Relaxed surfaces of CoNi3O4 (R-3m)

Miller indices refer to the conventional cell with roughly a = 3.0 Å, c = 29.1 Å. A slab's termination, or an adsorbate's site, needn't be the most stable one. Unless it was free, the lattice is the bulk crystal's, which may come from another functional.

A (01-18) slab with O added as an adsorbate (8 Co, 24 Ni and 33 O atoms, net moment 6 μB), relaxed in r2SCAN+U with the first 16 atoms held:
65
Lattice="5.9497 0 0 0 11.8695 0 0 0 20.357" pbc="T T F"
Ni 1.485 1.442 5.812
Ni 4.458 1.444 5.815
O 2.969 2.928 5.761
O 5.944 2.926 5.763
Co 1.485 4.439 5.77
Co 4.46 4.438 5.767
O 2.971 5.93 5.777
O 5.945 5.927 5.774
Ni 1.482 7.409 5.824
Ni 4.459 7.409 5.823
O 2.97 8.878 5.809
O 5.944 8.88 5.806
Ni 1.485 10.357 5.831
Ni 4.459 10.356 5.831
O 2.97 11.831 5.802
O 5.945 11.831 5.8
O 1.483 1.42 7.865
O 4.457 1.42 7.866
Co 2.97 2.929 7.862
Co 5.945 2.929 7.862
O 1.483 4.432 7.891
O 4.457 4.432 7.89
Ni 2.971 5.901 7.868
Ni 5.945 5.899 7.868
O 1.479 7.381 7.881
O 4.462 7.381 7.881
Ni 2.971 8.86 7.879
Ni 5.945 8.86 7.892
O 1.48 10.328 7.888
O 4.461 10.328 7.888
Ni 2.971 11.812 7.874
Ni 5.946 11.814 7.873
Co 1.484 1.427 9.989
Co 4.457 1.427 9.99
O 2.97 2.937 9.99
O 5.946 2.936 9.99
Ni 1.483 4.412 9.98
Ni 4.458 4.412 9.98
O 2.971 5.894 9.964
O 5.945 5.889 9.966
Ni 1.479 7.371 9.974
Ni 4.462 7.371 9.974
O 5.945 8.837 10.046
O 2.971 8.851 9.971
Ni 1.477 10.32 9.991
Ni 4.465 10.32 9.991
O 2.971 11.795 9.961
O 5.946 11.797 9.963
Ni 2.971 2.915 12.044
Ni 5.945 2.917 12.044
Ni 2.971 5.86 12.019
Ni 5.945 5.87 12.021
O 1.509 7.328 12.009
O 4.432 7.329 12.009
Ni 2.97 8.815 12.023
O 1.486 1.432 12.092
O 4.456 1.432 12.092
O 1.483 4.398 12.052
O 4.457 4.398 12.052
O 1.493 10.315 12.056
O 4.449 10.314 12.057
Co 2.971 11.796 12.079
Co 5.946 11.801 12.084
Ni 5.945 8.848 12.226
O 0.001 8.563 13.934

A (01-18) slab with O added as an adsorbate (8 Co, 24 Ni and 33 O atoms, net moment 6 μB), relaxed in r2SCAN+U with the first 16 atoms held:
65
Lattice="5.9497 0 0 0 11.8695 0 0 0 20.357" pbc="T T F"
Ni 1.485 1.442 5.812
Ni 4.458 1.444 5.815
O 2.969 2.928 5.761
O 5.944 2.926 5.763
Co 1.485 4.439 5.77
Co 4.46 4.438 5.767
O 2.971 5.93 5.777
O 5.945 5.927 5.774
Ni 1.482 7.409 5.824
Ni 4.459 7.409 5.823
O 2.97 8.878 5.809
O 5.944 8.88 5.806
Ni 1.485 10.357 5.831
Ni 4.459 10.356 5.831
O 2.97 11.831 5.802
O 5.945 11.831 5.8
O 1.483 1.42 7.864
O 4.457 1.42 7.865
Co 2.97 2.929 7.862
Co 5.945 2.928 7.862
O 1.483 4.432 7.891
O 4.457 4.432 7.89
Ni 2.971 5.901 7.867
Ni 5.945 5.898 7.868
O 1.479 7.381 7.881
O 4.462 7.381 7.881
Ni 2.971 8.861 7.879
Ni 5.945 8.86 7.891
O 1.479 10.328 7.888
O 4.462 10.328 7.888
Ni 2.971 11.812 7.874
Ni 5.946 11.814 7.873
Co 1.484 1.428 9.99
Co 4.457 1.428 9.99
O 2.971 2.937 9.989
O 5.945 2.935 9.989
Ni 1.482 4.412 9.98
Ni 4.459 4.411 9.98
O 2.97 5.894 9.96
O 5.946 5.89 9.967
Ni 1.48 7.37 9.973
Ni 4.461 7.369 9.973
O 5.946 8.837 10.043
O 2.971 8.85 9.971
Ni 1.478 10.322 9.992
Ni 4.463 10.322 9.992
O 2.971 11.796 9.959
O 5.945 11.797 9.962
Ni 2.97 2.916 12.044
Ni 5.946 2.918 12.043
O 4.458 4.398 12.05
Ni 2.971 5.858 12.017
Ni 5.945 5.873 12.026
O 1.516 7.324 12.005
O 4.425 7.324 12.005
Ni 2.971 8.817 12.024
O 1.485 1.434 12.091
O 4.456 1.433 12.091
O 1.483 4.398 12.051
O 1.492 10.315 12.057
O 4.448 10.316 12.058
Co 2.97 11.796 12.082
Co 5.946 11.803 12.085
Ni 5.945 8.853 12.212
O 5.944 8.453 13.913

A (01-18) slab with O2H added as an adsorbate (8 Co, 1 H, 24 Ni and 34 O atoms, net moment 7.5 μB), relaxed in r2SCAN+U with the first 16 atoms held:
67
Lattice="5.9497 0 0 0 11.8695 0 0 0 20.357" pbc="T T F"
Ni 1.485 1.442 5.812
Ni 4.458 1.444 5.815
O 2.969 2.928 5.761
O 5.944 2.926 5.763
Co 1.485 4.439 5.77
Co 4.46 4.438 5.767
O 2.971 5.93 5.777
O 5.945 5.927 5.774
Ni 1.482 7.409 5.824
Ni 4.459 7.409 5.823
O 2.97 8.878 5.809
O 5.944 8.88 5.806
Ni 1.485 10.357 5.831
Ni 4.459 10.356 5.831
O 2.97 11.831 5.802
O 5.945 11.831 5.8
O 1.483 1.425 7.867
O 4.458 1.425 7.868
Co 2.97 2.933 7.862
Co 5.945 2.932 7.862
O 1.482 4.429 7.893
O 4.457 4.428 7.892
Ni 2.971 5.904 7.872
Ni 5.944 5.903 7.871
O 1.481 7.378 7.877
O 4.459 7.378 7.879
Ni 2.971 8.86 7.882
Ni 5.944 8.861 7.891
O 1.481 10.333 7.887
O 4.459 10.334 7.887
Ni 2.971 11.812 7.872
Ni 5.945 11.813 7.872
O 2.972 11.811 9.95
Co 1.483 1.426 9.994
Co 4.457 1.427 9.994
O 2.969 2.931 9.989
O 5.944 2.93 9.988
Ni 1.482 4.417 9.984
Ni 4.457 4.417 9.984
O 2.972 5.887 9.96
O 5.944 5.888 9.965
Ni 1.478 7.375 9.98
Ni 4.462 7.376 9.986
O 2.971 8.853 9.976
O 5.943 8.85 10.006
Ni 1.478 10.32 9.991
Ni 4.463 10.319 9.996
O 5.945 11.81 9.956
Ni 2.969 2.922 12.044
Ni 5.944 2.921 12.044
Ni 2.969 5.877 12.021
Ni 5.944 5.884 12.023
O 1.5 7.331 12.019
O 4.439 7.335 12.034
Ni 2.968 8.819 12.041
O 1.5 10.333 12.049
O 1.481 1.437 12.089
O 4.457 1.436 12.09
O 1.48 4.393 12.053
O 4.459 4.393 12.053
O 4.437 10.33 12.063
Co 2.969 11.792 12.081
Co 5.943 11.781 12.083
Ni 0.008 8.819 12.184
O 5.941 8.845 14.149
O 1.272 8.8 14.661
H 1.114 8.875 15.616

A (01-18) slab with O2H added as an adsorbate (8 Co, 1 H, 24 Ni and 34 O atoms, net moment 9 μB), relaxed in r2SCAN+U with the first 16 atoms held:
67
Lattice="5.9497 0 0 0 11.8695 0 0 0 20.357" pbc="T T F"
Ni 1.485 1.442 5.812
Ni 4.458 1.444 5.815
O 2.969 2.928 5.761
O 5.944 2.926 5.763
Co 1.485 4.439 5.77
Co 4.46 4.438 5.767
O 2.971 5.93 5.777
O 5.945 5.927 5.774
Ni 1.482 7.409 5.824
Ni 4.459 7.409 5.823
O 2.97 8.878 5.809
O 5.944 8.88 5.806
Ni 1.485 10.357 5.831
Ni 4.459 10.356 5.831
O 2.97 11.831 5.802
O 5.945 11.831 5.8
O 1.483 1.418 7.865
O 4.458 1.416 7.868
Co 2.97 2.93 7.861
Co 5.946 2.929 7.861
O 1.483 4.432 7.889
O 4.458 4.431 7.888
Ni 2.971 5.901 7.867
Ni 5.946 5.9 7.867
O 1.482 7.381 7.878
O 4.459 7.382 7.88
Ni 2.971 8.86 7.88
Ni 5.945 8.86 7.887
O 1.482 10.33 7.894
O 4.459 10.331 7.888
Ni 2.97 11.812 7.875
Ni 5.946 11.812 7.874
Co 1.484 1.431 9.992
Co 4.457 1.43 9.985
O 2.971 2.936 9.985
O 5.945 2.934 9.984
Ni 1.484 4.414 9.977
Ni 4.459 4.413 9.978
O 2.972 5.891 9.957
O 5.946 5.892 9.965
Ni 1.481 7.367 9.979
Ni 4.461 7.365 9.974
O 0.001 8.855 10.01
O 2.962 8.861 9.985
Ni 1.479 10.32 9.994
Ni 4.461 10.325 9.994
O 0.005 11.787 9.973
O 2.96 11.789 9.967
Ni 2.968 2.927 12.041
Ni 5.948 2.926 12.041
O 1.482 4.393 12.048
O 4.462 4.394 12.049
Ni 0.001 5.868 12.024
Ni 2.971 5.861 12.021
O 1.509 7.333 12.026
O 4.442 7.322 12.025
Ni 3.001 8.787 12.028
O 1.48 1.435 12.089
O 4.459 1.452 12.084
Ni 5.919 8.78 12.126
O 4.444 10.328 12.063
Co 2.998 11.821 12.09
Co 5.92 11.818 12.084
O 1.516 10.334 12.206
H 1.342 10.089 13.572
O 0.065 8.861 14.18
O 1.004 9.724 14.535

A (01-18) slab (8 Co, 24 Ni and 32 O atoms, net moment 8 μB), relaxed in r2SCAN+U with the first 16 atoms held:
64
Lattice="5.9497 0 0 0 11.8695 0 0 0 20.357" pbc="T T F"
Ni 1.485 1.442 5.812
Ni 4.458 1.444 5.815
O 2.969 2.928 5.761
O 5.944 2.926 5.763
Co 1.485 4.439 5.77
Co 4.46 4.438 5.767
O 2.971 5.93 5.777
O 5.945 5.927 5.774
Ni 1.482 7.409 5.824
Ni 4.459 7.409 5.823
O 2.97 8.878 5.809
O 5.944 8.88 5.806
Ni 1.485 10.357 5.831
Ni 4.459 10.356 5.831
O 2.97 11.831 5.802
O 5.945 11.831 5.8
O 1.483 1.42 7.866
O 4.458 1.42 7.868
Co 2.97 2.929 7.864
Co 5.945 2.929 7.864
O 1.483 4.433 7.894
O 4.458 4.432 7.893
Ni 2.971 5.9 7.87
Ni 5.945 5.899 7.869
O 1.482 7.378 7.88
O 4.458 7.378 7.88
Ni 2.971 8.859 7.879
Ni 5.945 8.859 7.879
O 1.483 10.331 7.887
O 4.458 10.331 7.887
Ni 2.97 11.814 7.874
Ni 5.946 11.814 7.873
Co 1.483 1.427 9.995
Co 4.457 1.427 9.994
O 2.971 2.937 9.991
O 5.945 2.936 9.991
Ni 1.483 4.412 9.984
Ni 4.458 4.412 9.984
O 2.971 5.895 9.972
O 5.945 5.895 9.972
Ni 1.483 7.367 9.979
Ni 4.458 7.367 9.979
O 2.97 8.849 9.98
O 5.946 8.849 9.98
Ni 1.483 10.326 9.988
Ni 4.458 10.326 9.99
O 2.97 11.793 9.964
O 5.946 11.792 9.965
Ni 2.97 2.913 12.045
Ni 5.945 2.913 12.045
Ni 2.97 5.868 12.028
Ni 5.946 5.867 12.027
O 4.458 7.35 12.05
Ni 2.971 8.815 12.035
Ni 5.945 8.816 12.036
O 1.483 1.432 12.095
O 4.457 1.428 12.095
O 1.483 4.396 12.057
O 4.458 4.396 12.058
O 1.484 7.347 12.05
O 1.485 10.3 12.087
O 4.459 10.298 12.083
Co 2.971 11.784 12.091
Co 5.945 11.786 12.089
